Relaxed surfaces of BiScS3 (Pnma)

Miller indices refer to the conventional cell with roughly a = 7.1 Å, b = 9.5 Å, c = 6.5 Å. A slab's termination, or an adsorbate's site, needn't be the most stable one. Unless it was free, the lattice is the bulk crystal's, which may come from another functional.

A (100) slab with H added as an adsorbate (8 Bi, 1 H, 24 S and 8 Sc atoms), relaxed in r2SCAN+rVV10 with the first 20 atoms held:
41
Lattice="6.518 0 0 0 9.5898 0 0 0 28.2139" pbc="T T F"
S 4.368 5.206 6.267
S 4.368 9.179 6.267
S 0.885 7.192 6.868
Bi 3.34 2.397 7.14
S 5.835 2.397 7.691
Sc 6.387 4.987 7.664
Bi 3.386 7.192 7.702
Sc 6.387 9.398 7.664
S 2.103 0.643 8.802
S 2.103 4.151 8.802
S 5.399 5.383 9.854
S 5.399 9.001 9.854
Bi 0.181 2.397 10.647
S 2.362 7.192 10.728
Sc 3.206 4.808 11.04
Sc 3.206 9.577 11.04
S 4.106 2.397 11.325
Bi 6.43 7.192 11.622
S 1.122 0.583 12.409
S 1.122 4.212 12.409
S 4.331 5.39 13.336
S 4.396 8.983 13.304
Bi 3.139 2.413 14.113
S 0.858 7.183 14.395
Sc 6.468 4.781 14.612
Sc 6.477 9.582 14.707
S 5.632 2.39 14.899
Bi 3.427 7.256 15.083
S 2.183 0.538 15.871
S 2.07 4.187 15.918
S 5.25 5.264 16.803
S 5.459 9.024 16.946
Bi 6.505 2.539 17.826
Sc 3.302 0.129 18.018
Sc 3.096 4.739 18.093
S 2.827 7.249 18.409
Bi 0.067 6.753 18.506
S 4.094 2.445 18.82
S 1.115 0.649 19.486
S 1.007 4.373 19.472
H 1.637 1.563 20.329

A (100) slab with H added as an adsorbate (8 Bi, 1 H, 24 S and 8 Sc atoms, net moment 0.3 μB), relaxed in r2SCAN+rVV10 with the first 20 atoms held:
41
Lattice="6.518 0 0 0 9.5898 0 0 0 28.2139" pbc="T T F"
S 4.368 5.206 6.267
S 4.368 9.179 6.267
S 0.885 7.192 6.868
Bi 3.34 2.397 7.14
S 5.835 2.397 7.691
Sc 6.387 4.987 7.664
Bi 3.386 7.192 7.702
Sc 6.387 9.398 7.664
S 2.103 0.643 8.802
S 2.103 4.151 8.802
S 5.399 5.383 9.854
S 5.399 9.001 9.854
Bi 0.181 2.397 10.647
S 2.362 7.192 10.728
Sc 3.206 4.808 11.04
Sc 3.206 9.577 11.04
S 4.106 2.397 11.325
Bi 6.43 7.192 11.622
S 1.122 0.583 12.409
S 1.122 4.212 12.409
S 4.366 5.366 13.32
S 4.361 8.988 13.32
Bi 3.182 2.421 14.103
S 0.866 7.199 14.385
Sc 6.484 0.02 14.634
Sc 6.469 4.798 14.699
S 5.629 2.403 14.958
Bi 3.479 7.161 15.078
S 2.113 0.614 15.924
S 2.133 4.203 15.921
S 5.272 9.039 16.785
S 5.36 5.42 16.868
Bi 0.39 2.398 17.934
Sc 3.181 4.778 18.072
Sc 3.124 9.531 18.065
Bi 0.055 7.452 18.435
S 2.915 7.164 18.586
S 4.199 2.349 18.728
S 1.092 0.393 19.45
S 1.246 4.208 19.494
H 4.124 2.386 20.071

A (100) slab with H added as an adsorbate (8 Bi, 1 H, 24 S and 8 Sc atoms, net moment 1 μB), relaxed in r2SCAN+rVV10 with the first 20 atoms held:
41
Lattice="6.518 0 0 0 9.5898 0 0 0 28.2139" pbc="T T F"
S 4.368 5.206 6.267
S 4.368 9.179 6.267
S 0.885 7.192 6.868
Bi 3.34 2.397 7.14
S 5.835 2.397 7.691
Sc 6.387 4.987 7.664
Bi 3.386 7.192 7.702
Sc 6.387 9.398 7.664
S 2.103 0.643 8.802
S 2.103 4.151 8.802
S 5.399 5.383 9.854
S 5.399 9.001 9.854
Bi 0.181 2.397 10.647
S 2.362 7.192 10.728
Sc 3.206 4.808 11.04
Sc 3.206 9.577 11.04
S 4.106 2.397 11.325
Bi 6.43 7.192 11.622
S 1.122 0.583 12.409
S 1.122 4.212 12.409
S 4.364 5.362 13.328
S 4.373 8.959 13.3
Bi 3.153 2.45 14.153
S 0.845 7.199 14.389
Sc 6.504 0.031 14.6
Sc 6.454 4.791 14.736
S 5.624 2.373 14.98
Bi 3.427 7.162 15.044
S 2.123 0.602 15.906
S 2.147 4.259 15.926
S 5.262 9.073 16.789
S 5.401 5.377 16.894
H 5.83 7.946 17.287
Bi 0.142 2.488 17.956
Sc 3.32 4.68 18.055
Sc 3.09 0.214 18.159
S 3.07 7.226 18.644
S 4.194 2.422 18.848
S 1.066 0.531 19.436
Bi 0.671 6.867 19.4
S 1.293 4.322 19.606

A (100) slab (8 Bi, 24 S and 8 Sc atoms), relaxed in r2SCAN+rVV10 with the first 20 atoms held:
40
Lattice="6.518 0 0 0 9.5898 0 0 0 28.2139" pbc="T T F"
S 4.368 5.206 6.267
S 4.368 9.179 6.267
S 0.885 7.192 6.868
Bi 3.34 2.397 7.14
S 5.835 2.397 7.691
Sc 6.387 4.987 7.664
Bi 3.386 7.192 7.702
Sc 6.387 9.398 7.664
S 2.103 0.643 8.802
S 2.103 4.151 8.802
S 5.399 5.383 9.854
S 5.399 9.001 9.854
Bi 0.181 2.397 10.647
S 2.362 7.192 10.728
Sc 3.206 4.808 11.04
Sc 3.206 9.577 11.04
S 4.106 2.397 11.325
Bi 6.43 7.192 11.622
S 1.122 0.583 12.409
S 1.122 4.212 12.409
S 4.382 5.385 13.305
S 4.382 9.013 13.302
Bi 3.171 2.383 14.091
S 0.847 7.188 14.389
Sc 6.463 0.007 14.687
Sc 6.469 4.776 14.665
S 5.622 2.394 14.986
Bi 3.438 7.209 15.065
S 2.143 0.575 15.857
S 2.138 4.192 15.861
S 5.364 5.424 16.906
S 5.367 8.931 16.918
Bi 0.13 2.395 18.01
Sc 3.132 4.601 18.043
S 2.577 7.189 18.019
Sc 3.135 0.191 18.052
Bi 0.086 7.131 18.579
S 4.148 2.4 18.848
S 1.118 0.426 19.443
S 1.107 4.398 19.45

A (100) slab (8 Bi, 24 S and 8 Sc atoms), relaxed in HSE06+D4 with the first 20 atoms held:
40
Lattice="6.518 0 0 0 9.5898 0 0 0 28.2139" pbc="T T F"
S 4.368 5.206 6.267
S 4.368 9.179 6.267
S 0.885 7.192 6.868
Bi 3.34 2.397 7.14
S 5.835 2.397 7.691
Sc 6.387 4.987 7.664
Bi 3.386 7.192 7.702
Sc 6.387 9.398 7.664
S 2.103 0.643 8.802
S 2.103 4.151 8.802
S 5.399 5.383 9.854
S 5.399 9.001 9.854
Bi 0.181 2.397 10.647
S 2.362 7.192 10.728
Sc 3.206 4.808 11.04
Sc 3.206 9.577 11.04
S 4.106 2.397 11.325
Bi 6.43 7.192 11.622
S 1.122 0.583 12.409
S 1.122 4.212 12.409
S 4.386 5.385 13.27
S 4.386 9 13.27
Bi 3.159 2.397 14.06
S 0.833 7.192 14.364
Sc 6.455 0.016 14.633
Sc 6.455 4.779 14.633
S 5.604 2.397 14.929
Bi 3.416 7.192 14.991
S 2.131 0.585 15.787
S 2.131 4.21 15.787
S 5.347 5.451 16.842
S 5.347 8.934 16.842
Bi 0.13 2.397 17.907
S 2.552 7.192 17.911
Sc 3.125 0.191 17.963
Sc 3.125 4.604 17.963
Bi 0.076 7.192 18.463
S 4.148 2.397 18.718
S 1.105 0.42 19.332
S 1.105 4.375 19.332

A (100) slab with H added as an adsorbate (8 Bi, 1 H, 24 S and 8 Sc atoms), relaxed in HSE06+D4 with the first 20 atoms held:
41
Lattice="6.518 0 0 0 9.5898 0 0 0 28.2139" pbc="T T F"
S 4.368 5.206 6.267
S 4.368 9.179 6.267
S 0.885 7.192 6.868
Bi 3.34 2.397 7.14
S 5.835 2.397 7.691
Sc 6.387 4.987 7.664
Bi 3.386 7.192 7.702
Sc 6.387 9.398 7.664
S 2.103 0.643 8.802
S 2.103 4.151 8.802
S 5.399 5.383 9.854
S 5.399 9.001 9.854
Bi 0.181 2.397 10.647
S 2.362 7.192 10.728
Sc 3.206 4.808 11.04
Sc 3.206 9.577 11.04
S 4.106 2.397 11.325
Bi 6.43 7.192 11.622
S 1.122 0.583 12.409
S 1.122 4.212 12.409
S 4.329 5.407 13.3
S 4.388 8.972 13.276
Bi 3.126 2.413 14.098
S 0.837 7.186 14.364
Sc 6.453 4.778 14.562
Sc 6.462 0.005 14.65
S 5.609 2.394 14.843
Bi 3.387 7.252 15.035
S 2.164 0.529 15.806
S 2.055 4.193 15.852
S 5.231 5.281 16.719
S 5.425 9.02 16.854
Bi 6.504 2.587 17.76
Sc 3.289 0.111 17.94
Sc 3.077 4.758 18.029
S 2.828 7.23 18.31
Bi 6.427 6.833 18.398
S 4.078 2.445 18.701
S 1.089 0.641 19.351
S 0.965 4.413 19.354
H 1.607 1.495 20.254

A (100) slab with H added as an adsorbate (8 Bi, 1 H, 24 S and 8 Sc atoms, net moment 1 μB), relaxed in HSE06+D4 with the first 20 atoms held:
41
Lattice="6.518 0 0 0 9.5898 0 0 0 28.2139" pbc="T T F"
S 4.368 5.206 6.267
S 4.368 9.179 6.267
S 0.885 7.192 6.868
Bi 3.34 2.397 7.14
S 5.835 2.397 7.691
Sc 6.387 4.987 7.664
Bi 3.386 7.192 7.702
Sc 6.387 9.398 7.664
S 2.103 0.643 8.802
S 2.103 4.151 8.802
S 5.399 5.383 9.854
S 5.399 9.001 9.854
Bi 0.181 2.397 10.647
S 2.362 7.192 10.728
Sc 3.206 4.808 11.04
Sc 3.206 9.577 11.04
S 4.106 2.397 11.325
Bi 6.43 7.192 11.622
S 1.122 0.583 12.409
S 1.122 4.212 12.409
S 4.32 5.412 13.303
S 4.396 8.96 13.269
Bi 3.119 2.415 14.088
S 0.846 7.181 14.372
Sc 6.432 4.775 14.571
Sc 6.461 9.588 14.664
S 5.615 2.384 14.798
Bi 3.395 7.268 15.034
S 2.179 0.52 15.796
S 2.042 4.186 15.847
S 5.229 5.203 16.733
S 5.451 9.065 16.87
Bi 6.494 2.581 17.702
Sc 3.31 0.157 17.939
Sc 3.116 4.727 17.992
Bi 0.253 6.778 18.327
S 2.925 7.271 18.367
S 4.107 2.46 18.729
S 1.124 0.691 19.349
S 1.031 4.391 19.342
H 1.673 1.575 20.201
